Relaxed structures: amorphous Si0.7Lu0.3O1.13N0.48 on 4H-SiC

The learned potential PET-MAD made the insulator by melting and quenching. DFT then relaxed each cell, the stacks only partly.

A cell of the glass alone (Lu13N21O50Si31), relaxed in r2SCAN:
115
Lattice="11.4683 -0.0679 0.0186 -0.0679 11.7174 0.1304 0.0186 0.1304 11.713" pbc="T T T"
O 2.908 9.309 0.148
O 5.564 7.198 0.209
N 7.714 8.997 0.385
N 7.989 5.565 0.514
O 10.885 8.559 0.553
Si 10.818 1.49 0.736
O 9.892 2.831 0.749
Lu 3.696 6.001 0.941
O 1.435 11.277 0.893
N 7.252 1.343 1.044
Si 6.28 8.368 1.044
O 0.805 2.068 1.117
O 10.07 0.096 1.174
O 5.218 9.574 1.299
O 10.773 6.216 1.412
N 5.52 4.819 1.59
Si 3.656 9.19 1.592
Lu 7.892 11.028 1.651
N 2.99 3.816 1.8
Si 7.204 5.04 1.925
Si 11.057 7.718 1.964
Si 4.581 3.507 2.118
Lu 9.985 4.413 2.237
N 3.291 7.666 2.23
Si 1.818 2.633 2.276
O 7.791 3.547 2.394
O 6.765 7.911 2.521
Si 6.977 2.115 2.569
Si 1.705 11.415 2.599
O 9.515 8.14 2.665
N 2.491 1.187 2.882
N 5.309 2.244 2.852
N 2.917 10.155 2.852
O 0.59 3.52 3.061
N 0.62 8.308 3.095
N 8.09 5.81 3.324
Si 8.113 7.51 3.286
O 6.333 11.149 3.31
Si 2.293 8.456 3.413
O 0.366 11.097 3.409
O 8.826 10.825 3.647
Lu 4.361 0.319 3.756
N 7.605 1.498 4.182
Lu 10.598 9.599 4.235
Si 7.531 11.496 4.359
N 10.121 4.393 4.471
Si 0.316 4.177 4.583
O 1.292 5.433 4.747
O 8.061 8.258 4.723
Si 8.623 5.036 4.886
O 2.628 8.205 4.946
O 7.386 3.983 5.154
Si 7.154 2.445 5.576
O 0.836 3.023 5.609
O 5.956 6.889 5.797
O 7.32 10.919 5.843
O 5.545 2.248 5.874
O 11.183 8.181 5.877
O 3.893 11.695 5.87
Si 7.454 7.411 6.006
Lu 1.446 6.943 6.081
N 8.533 6.112 6.217
O 9.724 10.047 6.639
O 3.346 3.317 6.722
Si 1.824 2.647 6.809
Si 8.126 10.194 7.028
Lu 4.958 5.7 7.134
Si 3.327 0.144 7.193
N 1.859 1.025 7.198
N 7.828 2.272 7.179
Si 4.731 2.552 7.283
N 7.53 8.598 7.301
Si 10.766 8.892 7.269
O 0.066 5.715 7.411
O 3.052 6.409 7.721
O 0.643 9.692 7.749
N 5.582 3.766 8.148
Lu 9.455 6.008 8.148
O 3.103 10.414 8.093
N 4.414 1.15 8.223
O 1.106 3.382 8.174
O 8.058 11.309 8.216
Si 8.511 1.154 8.293
O 10.191 7.965 8.419
Si 7.125 3.217 8.5
O 10.042 1.551 8.578
Si 0.545 4.839 8.669
O 5.855 6.867 8.677
Si 6.971 8.034 8.794
Si 1.839 9.73 8.834
Lu 0.838 1.265 9.126
O 7.966 4.457 9.184
Si 2.743 6.67 9.325
O 2.23 8.23 9.359
O 10.637 4.574 9.531
O 6.606 9.358 9.631
N 7.614 1.92 9.68
O 1.493 5.672 9.666
O 8.036 7.148 9.739
Si 3.997 1.322 9.93
O 2.569 2.014 10.082
N 1.268 10.767 10.085
Lu 9.518 3.016 10.326
O 9.22 10.191 10.308
O 3.835 6.202 10.43
Lu 6.353 5.773 10.634
Si 7.659 10.046 10.654
O 5.267 1.945 10.81
O 10.951 1.306 10.852
O 3.768 11.613 10.872
Si 6.754 1.339 11.141
O 6.956 11.435 11.122
Si 2.414 10.879 11.347
Lu 10.915 10.631 11.451
Lu 9.189 7.407 11.581

A cell of the glass alone (Lu13N21O50Si31), relaxed in r2SCAN:
115
Lattice="10.942 0.2195 0.36 0.2195 12.2746 -0.1554 0.36 -0.1554 11.6684" pbc="T T T"
O 8.886 9.73 0.32
N 5.639 11.739 0.315
Si 2.864 1.459 0.409
O 8.784 2.799 0.472
Si 9.349 11.309 0.55
Si 4.153 10.905 0.649
O 0.311 6.287 0.695
O 8.561 6.72 0.699
O 3.444 7.496 0.685
O 4.592 5.111 0.798
N 3.061 12.139 1.037
N 7.98 0.219 1.173
O 6.085 7.772 1.301
O 10.669 11.28 1.5
O 6.969 4.343 1.599
Si 6.619 12.33 1.58
O 3.125 2.437 1.697
Si 9.802 6.289 1.735
Si 4.543 8.154 1.711
O 4.37 9.758 1.791
Si 8.378 3.616 1.9
Lu 8.045 8.527 2.059
Lu 4.714 3.68 2.334
N 9.681 4.637 2.278
O 5.993 1.591 2.354
O 9.604 7.411 2.849
O 6.396 11.425 2.938
Lu 2.369 0.89 3.148
O 8.273 2.525 3.097
O 4.23 7.547 3.155
O 0.616 2.502 3.253
O 0.923 5.112 3.314
O 1.468 11.303 3.426
Si 10.74 4.152 3.556
Si 6.842 2.081 3.719
Lu 10.307 11.302 3.664
O 3.46 4.35 3.964
O 8.889 9.682 3.982
O 6.046 3.4 4.179
N 4.191 0.678 4.445
Si 2.1 5.111 4.445
O 7.439 7.623 4.425
Si 5.815 12.031 4.401
Si 4.059 7.155 4.7
O 9.616 0.828 4.911
O 9.785 4.046 4.909
N 6.927 0.907 4.961
O 5.351 6.048 4.987
N 2.52 6.64 5.044
Si 8.705 8.53 5.137
Si 1.729 11.208 5.083
O 5.63 10.779 5.404
N 1.788 0.607 5.545
N 2.842 10.011 5.503
O 1.409 4.194 5.645
Si 6.314 7.295 5.58
Lu 1.203 8.386 5.583
Lu 11.076 2.259 5.686
N 4.919 8.255 5.731
N 10.026 7.723 5.785
Si 3.399 1.063 5.948
Lu 4.943 4.012 5.878
N 11.113 10.707 5.853
Si 8.333 0.867 5.953
Si 4.423 9.864 6.068
O 3.588 2.598 6.367
Lu 8.516 4.495 6.492
O 7.793 8.982 6.486
O 8.61 11.694 6.546
O 7.095 6.64 6.878
N 8.769 2.112 7.116
Si 10.074 11.217 7.076
O 4.016 0.23 7.199
O 6.598 3.853 7.228
Si 0.793 4.285 7.177
O 10.328 5.463 7.388
Si 10.205 7.163 7.378
N 0.286 2.756 7.453
N 0.723 7.634 7.558
O 4.42 10.062 7.747
Si 7.638 8 7.834
O 1.84 5.153 8.053
N 10.548 0.191 8.25
Si 10.11 1.859 8.332
O 9.818 10.265 8.448
Si 4.134 11.602 8.371
Si 1.823 6.746 8.463
O 3.265 7.356 8.56
N 9.042 7.49 8.561
O 6.562 8.516 8.852
Lu 7.335 2.753 8.982
O 2.787 11.721 9.174
O 5.476 11.879 9.266
Si 10.674 11.373 9.409
Lu 4.642 8.497 9.557
N 9.409 2.21 9.827
O 0.683 10.032 9.774
O 1.004 6.796 9.942
Lu 10.312 8.51 10.036
O 8.108 4.365 10.33
N 7.118 1.227 10.548
O 5.217 6.425 10.451
Si 9.605 3.663 10.712
Si 5.693 0.387 10.774
N 10.949 4.528 10.823
N 10.043 12.091 10.788
O 2.717 5.228 11.013
Si 1.079 5.438 10.955
O 3.918 9.974 11.011
O 4.507 1.493 11.078
Lu 1.9 11.424 11.074
Si 8.668 1.111 11.244
O 1.782 1.277 11.409
Si 4.077 5.943 11.519
Lu 6.994 5.728 11.733

A cell of the glass alone (Lu13N21O50Si31), relaxed in r2SCAN:
115
Lattice="11.6413 0.0099 -0.0254 0.0099 11.7 0.039 -0.0254 0.039 12.206" pbc="T T T"
O 0.604 11.33 0.181
O 2.865 3.754 0.33
O 0.324 7.92 0.319
Si 4.869 1.05 0.453
Lu 9.554 6.889 0.747
O 6.19 0.098 0.75
O 5.232 2.56 0.918
Si 7.799 0.257 0.973
O 7.533 6.731 1.028
Lu 1.373 1.52 1.143
O 3.584 0.487 1.343
O 8.047 1.85 1.281
O 2.035 6.122 1.316
Lu 10.592 10.658 1.405
Lu 9.741 3.078 1.452
Si 2.237 4.549 1.598
Si 0.822 7.162 1.718
O 9.657 8.72 1.742
O 10.996 1.29 1.924
O 0.738 3.866 1.887
O 5.736 5.111 1.977
N 11.095 6.204 2.157
Si 7.106 5.918 2.329
O 8.398 11.241 2.399
Lu 6.418 2.948 2.577
N 8.14 4.524 2.579
O 3.166 4.361 2.886
N 1.326 8.176 2.911
Si 3.043 0.318 3.012
Si 11.597 4.877 3.048
N 1.666 11.077 3.031
N 2.269 1.831 3.266
O 11.036 10.187 3.529
N 10.413 3.768 3.679
O 7.404 6.995 3.663
Si 1.044 9.651 3.684
Lu 9.511 8.6 3.836
N 4.888 2.507 3.939
Si 3.287 3.072 3.937
Lu 0.042 0.746 4.035
Si 8.186 11.49 4.028
O 4.302 11.582 3.987
Si 8.832 4.304 4.058
N 6.912 0.825 4.358
N 0.795 4.975 4.523
O 9.486 0.579 4.622
Si 5.264 1.034 4.642
O 8.205 10.032 4.74
Lu 1.489 7.072 4.86
O 8.504 3.055 5.112
O 10.832 7.343 5.097
Si 11.473 3.784 5.212
N 8.33 5.333 5.335
N 1.268 9.276 5.322
O 3.015 3.503 5.449
Si 7.502 6.781 5.369
N 0.365 2.251 5.701
O 3.316 6.646 5.713
O 5.998 6.656 5.906
O 4.877 1.047 6.274
Lu 8.227 1.341 6.274
N 8.506 7.792 6.322
Si 8.769 4.136 6.447
O 0.051 11.454 6.389
Si 4.568 7.081 6.543
N 10.494 4.275 6.566
Si 10.201 7.606 6.558
Si 0.503 9.882 6.645
O 4.617 8.695 6.79
Si 0.05 1.261 7.045
O 10.679 9.139 7.029
O 6.966 11.508 7.203
Lu 2.392 3.01 7.283
Lu 7.959 9.646 7.509
Si 5.482 0.36 7.612
N 8.09 3.29 7.689
O 10.892 6.624 7.71
N 10.129 1.476 7.797
Si 11.192 5.01 7.939
O 1.457 9.783 7.951
O 1.24 1.43 8.085
O 4.492 6.407 8.072
O 1.117 4.593 8.225
O 4.527 10.889 8.216
Si 4.822 9.292 8.29
Si 9.351 2.942 8.738
O 6.356 9.009 8.688
O 5.729 1.454 8.766
O 3.535 2.823 9.13
Si 9.843 0.579 9.238
N 10.23 4.351 9.249
N 8.949 10.827 9.226
N 3.556 8.567 9.323
Si 2.021 9.403 9.399
Si 3.815 6.849 9.47
Si 4.879 2.267 9.888
O 11.188 0.097 10.012
O 9.136 1.889 9.993
O 0.933 8.301 9.988
O 2.009 10.763 10.278
Lu 2.148 3.962 10.422
O 5.63 3.492 10.585
N 3.563 5.77 10.643
Si 0.972 0.18 10.85
Si 10.572 4.944 10.83
O 10.472 6.664 10.789
Si 9.227 10.402 10.792
Si 11.405 8.007 10.982
O 4.488 1.161 11.078
O 1.47 1.703 11.128
O 10.192 9.13 11.066
O 0.425 4.656 11.262
O 9.576 4.573 12.046
Lu 4.891 4.634 12.135
N 8.828 11.217 12.132

A cell of the glass alone (Lu13N21O50Si31), relaxed in r2SCAN:
115
Lattice="11.2706 -0.1165 -0.1662 -0.1165 11.5042 -0.1677 -0.1662 -0.1677 11.4766" pbc="T T T"
O 3.811 9.993 -0.091
Si 2.34 10.622 -0.087
N 4.819 2.349 0.06
Si 8.937 2.757 0.136
N 2.249 0.749 0.215
O 3.751 4.832 0.201
Si 6.226 1.185 0.306
N 11.088 7.983 0.343
Si 9.878 9.195 0.292
O 2.2 7.716 0.416
O 10.371 10.684 0.376
N 6.121 9.271 0.742
Si 7.269 5.16 0.827
N 7.456 6.851 0.811
O 10.171 2.008 0.883
Si 4.672 3.788 1.106
Lu -0.049 4.129 1.176
N 8.751 4.19 1.177
O 1.592 10.13 1.323
Si 1.239 8.537 1.447
Si 7.321 8.354 1.487
O 8.865 8.986 1.612
Lu 0.405 0.719 1.716
N 6.022 4.506 1.773
N 6.234 0.489 1.903
O 1.347 2.772 1.965
Si 5.769 10.339 2.04
O 3.844 3.268 2.429
O 4.238 10.205 2.57
Si 9.021 4.107 2.882
Si 2.525 2.564 3.036
O 1.216 8.22 3.001
O 6.833 9.29 2.963
O 2.713 0.917 3.216
O 10.641 4.123 3.172
O 8.497 2.587 3.389
O 10.828 0.978 3.52
N 8.199 5.344 3.586
Si 3.415 11.113 3.672
Lu 6.432 1.401 3.949
Si 9.465 1.456 4.138
Lu 6.025 5.046 4.056
O 8.356 0.267 4.216
Lu 8.576 9.608 4.232
O 2.184 3.252 4.457
Si 1.728 8.579 4.539
O 5.495 7.128 4.581
O 4.81 0.179 4.732
O 5.577 3.094 4.745
N 2.552 10.077 4.686
O 2.805 7.385 4.848
Si 8.666 5.972 5.049
O 8.665 7.65 5.117
O 0.395 8.333 5.424
Lu 0.323 4.007 5.503
Si 4.179 6.922 5.539
O 9.734 2.304 5.618
O 10.092 5.536 5.695
O 4.187 5.319 5.769
O 6.827 9.88 5.811
Lu 3.805 3.315 6.027
O 7.38 5.592 5.989
O 0.313 10.992 6.062
Lu 4.337 10.021 6.155
O 9.177 10.599 6.211
Lu 6.843 7.53 6.518
O 7.641 1.076 6.694
O 1.234 5.79 6.831
Si 7.64 10.953 6.752
O 3.07 0.456 6.93
Lu 10.991 7.149 6.859
N 4.647 7.926 6.866
Si 1.681 10.869 6.984
Si 8.933 2.04 7.105
N 1.888 3.195 7.189
Si 10.55 11.025 7.193
N 2.26 9.394 7.513
N 5.252 11.308 7.72
O 10.08 1.049 7.822
O 4.865 2.468 7.848
Si 1.432 4.643 7.972
O 8.376 7.912 8.043
Si 4.207 0.992 8.061
N 8.425 3.246 8.134
O 10.284 9.702 8.22
O 0.887 0.043 8.398
N 7.729 10.543 8.418
N -0.117 4.097 8.455
O 5.852 6.496 8.642
Si 4.756 7.697 8.553
Lu 0.888 2.114 8.805
Si 8.823 9.275 8.786
Si 9.648 4.153 8.994
Si 2.02 8.649 8.995
Si 6.112 10.623 8.969
O 2.519 5.045 9.157
Lu 6.544 3.1 9.338
O 9.239 5.673 9.307
O 0.785 7.475 9.334
O 3.318 7.69 9.307
O 3.284 1.088 9.394
N 5.577 8.999 9.376
Lu 7.554 6.713 9.937
O 1.526 9.713 10.119
O 9.748 3.291 10.441
O 8.79 8.792 10.377
N 5.725 11.234 10.498
O 2.052 2.94 10.607
Si 2.282 4.606 10.709
O 6.872 4.721 10.655
Si 3.104 1.641 10.938
Si 5.139 9.662 10.892
Si 0.734 6.976 10.974
N 7.345 1.918 11.086
N 0.85 5.314 11.257

A cell of the glass alone (Lu13N21O50Si31), relaxed in r2SCAN:
115
Lattice="12.0103 0.1396 -0.1789 0.1396 11.6879 0.1009 -0.1789 0.1009 11.7565" pbc="T T T"
N 8.075 5.603 0.325
Si 2.398 6.017 0.286
O 0.443 10.93 0.334
Si 11.341 5.652 0.365
Si 4.688 10.152 0.434
O 10.392 7.046 0.478
O 5.449 6.714 0.569
N 3.233 11.024 0.589
O 3.349 4.721 0.672
N 7.566 7.993 0.673
Si 1.777 10.08 0.714
N 8.517 2.902 0.865
Lu 4.271 2.858 1.022
N 2.3 1.83 1.143
Si 8.872 6.958 1.088
Si 6.128 7.875 1.598
N 2.648 6.942 1.656
N 5.155 9.261 1.883
O 11.443 5.425 2.014
O 1.543 9.409 2.135
Si 8.962 2.483 2.395
O 9.02 0.849 2.543
O 5.56 3.96 2.466
Lu 4.252 5.747 2.514
O 9.025 6.775 2.742
Si 2.085 8.011 2.724
Si 1.754 1.901 2.769
O 6.078 6.919 2.925
O 5.462 1.403 3.034
O 0.963 3.345 3.026
Si 11.595 4.245 3.146
N 10.17 3.322 3.324
O 0.793 0.796 3.372
Si 6.067 2.837 3.581
N 7.758 3.021 3.582
Si 4.651 9.464 3.575
O 4.048 10.995 3.609
Lu 7.528 5.543 3.764
Lu 10.926 7.081 3.846
O 0.907 7.594 3.763
O 3.28 8.492 3.79
N 3.129 2.057 3.927
Si 8.878 0.249 4.056
Si 4.314 0.765 4.12
O 3.226 4.872 4.168
O 11.786 5.238 4.448
O 9.611 10.449 4.353
O 7.42 0.332 4.661
Si 9.007 2.977 4.803
N 5.747 9.085 4.803
O 9.763 1.414 4.925
Si 3.646 3.456 4.899
N 5.366 3.28 5.053
Lu -0.057 1.1 5.286
O 8.986 4.6 5.392
O 6.878 6.481 5.419
O 10.957 8.467 5.419
Lu 1.38 9.05 5.36
N 0.141 10.675 5.522
Si 10.685 10.09 5.597
N 4.828 0.431 5.737
Si 6.16 7.824 5.929
Lu 1.563 5.219 5.954
Lu 6.801 10.576 6.042
O 8.115 2.618 6.286
O 3.008 3.62 6.382
O 0.322 3.061 6.529
O 2.224 7.329 6.51
O 3.248 9.689 6.468
Lu 5.951 2.351 6.894
O 7.234 8.633 6.918
O 9.908 10.728 6.914
Si 8.572 4.102 6.979
Si 4.076 11.128 6.97
N 4.936 7.365 7.096
Si 3.443 8.146 7.203
O 11.775 0.845 7.32
O 2.909 0.353 7.648
Si 11.643 4.136 7.574
O 7.115 4.459 7.567
O 0.317 5.424 7.572
O 5.322 10.435 7.739
N 9.958 4.065 7.856
Si 10.72 11.59 8.136
Lu 1.425 1.67 8.257
Lu 5.496 5.486 8.346
O 9.617 1.005 8.732
O 4.859 3.263 8.688
O 3.196 8.502 8.771
Lu 6.214 8.761 8.832
O 0.17 3.2 9.123
N 11.455 10.509 9.143
O 5.737 0.939 9.306
Lu 10.215 2.794 9.614
N 6.34 6.744 9.778
O 7.258 10.292 9.755
Si 4.922 2.23 9.953
O 1.332 0.534 10.249
O 8.132 3.471 10.302
Si 2.911 8.452 10.361
Si 0.512 10.676 10.454
Si 6.714 11.579 10.456
O 3.438 1.845 10.613
O 2.807 6.864 10.711
N 1.605 9.353 10.945
O 7.695 0.869 11.025
O 4.316 9.119 10.981
N 5.721 2.768 11.332
N 10.397 4.495 11.345
Si 7.348 2.402 11.372
Si 6.661 6.721 11.387
Si 2.341 0.938 11.558
Si 8.78 4.349 11.614
O 5.663 11.258 11.676
O 0.65 5.838 11.754

A cell of the glass alone (Lu13N21O50Si31), relaxed in r2SCAN:
115
Lattice="11.4299 0.0437 -0.041 0.0437 11.7733 -0.0868 -0.041 -0.0868 11.242" pbc="T T T"
Lu 9.383 2.818 0.024
Si 3.523 8.992 -0.008
Si 6.439 0.683 0.121
O 7.964 1.163 0.133
O 9.432 10.576 0.162
Si 7.684 7.844 0.299
Lu 2.557 0.466 0.362
N 11.405 3.677 0.372
O 3.913 10.508 0.355
N 2.649 4.841 0.788
O 6.554 8.779 0.907
O 1.088 11.11 1.095
Lu 10.201 5.688 1.205
Lu 1.992 6.825 1.418
N 8.822 7.416 1.404
O 3.745 8.216 1.422
Si 1.244 4.079 1.454
O 6.347 11.71 1.509
O 8.736 4.236 1.828
Lu 8.934 11.675 1.86
Lu 5.201 9.788 2.061
O 9.539 1.911 2.175
N 3.466 0.763 2.338
O 0.611 5.3 2.346
O 1.723 2.835 2.376
O 0.343 8.909 2.545
Si 0.653 10.575 2.531
Si 3.064 2.267 3.027
Si 8.736 3.103 2.972
Si 8.88 7.898 2.972
O 10.834 11.46 3.065
O 4.501 2.946 3.281
O 9.023 9.518 3.356
Lu 5.794 1 3.522
N 10.202 7.031 3.626
N 7.303 2.576 3.651
O 5.499 5.836 3.679
Si 2.998 0.009 3.808
Si 0.283 7.891 3.815
N 1.806 10.639 3.819
N 1.794 7.09 3.92
O 7.59 7.506 3.887
O 5.087 8.45 3.891
O 7.708 11.541 3.97
O 4.385 10.912 4.095
Si 6.029 7.194 4.238
O 9.589 3.687 4.307
Lu 5.837 4.008 4.543
N 2.547 1.553 4.59
O 2.344 4.281 4.676
Lu 3.16 8.994 4.715
Si 8.687 10.442 4.705
Si 1.593 5.692 4.996
Lu 0.3 0.273 5.349
Si 10.378 6.79 5.345
O 11.334 8.182 5.408
N 11.371 5.369 5.47
O 9.724 11.409 5.484
Lu 8.186 1.599 5.62
Si 2.74 2.914 5.646
Si 10.526 3.842 5.628
O 5.937 1.149 5.744
O 6.283 7.105 5.892
N 8.089 9.448 5.963
N 10.778 2.241 6.148
N 4.317 3.313 6.212
Si 7.682 7.826 6.332
O 6.889 3.355 6.435
O 2.276 6.226 6.418
N 9.049 6.758 6.427
O 1.734 11.316 6.67
Si 5.624 2.376 6.794
O 1.83 3.068 6.934
N 3.027 8.922 6.899
O 9.604 4.179 7.067
Si 2.66 7.409 7.544
Si 7.744 9.966 7.595
Si 2.652 10.442 7.645
O 6.54 11.009 7.573
O 8.697 1.57 7.691
Si 9.296 5.657 7.745
Si 10.088 2.32 7.757
Lu 3.144 4.48 7.836
O 7.168 8.381 7.867
O 3.982 6.543 8.042
O 4.002 11.247 8.175
N 5.533 1.766 8.432
O 7.839 5.655 8.514
Si 5.442 0.042 8.612
O 10.566 6.009 8.651
N 1.418 7.394 8.747
O 8.892 10.293 8.663
Lu 5.657 7.26 9.007
O 1.835 10.14 9.058
N 10.716 2.484 9.274
N 1.465 4.567 9.441
Si 0.571 6.049 9.521
Si 1.073 8.824 9.642
N 4.277 4.028 9.692
Si 5.461 2.852 9.813
O 10.935 9.109 9.767
O 6.898 3.679 10.033
O 4.348 8.385 10.007
O 5.994 11.412 10.031
Si 0.615 3.082 10.118
Si 7.651 5.105 10.065
Si 9.425 9.622 10.083
O 8.386 8.354 10.219
N 2.12 2.324 10.543
Si 2.841 3.911 10.588
O 9.081 4.859 10.657
O 6.843 6.394 10.751
O 0.282 6.474 11.069
O 1.872 8.592 11.075
O 5.364 1.874 11.153
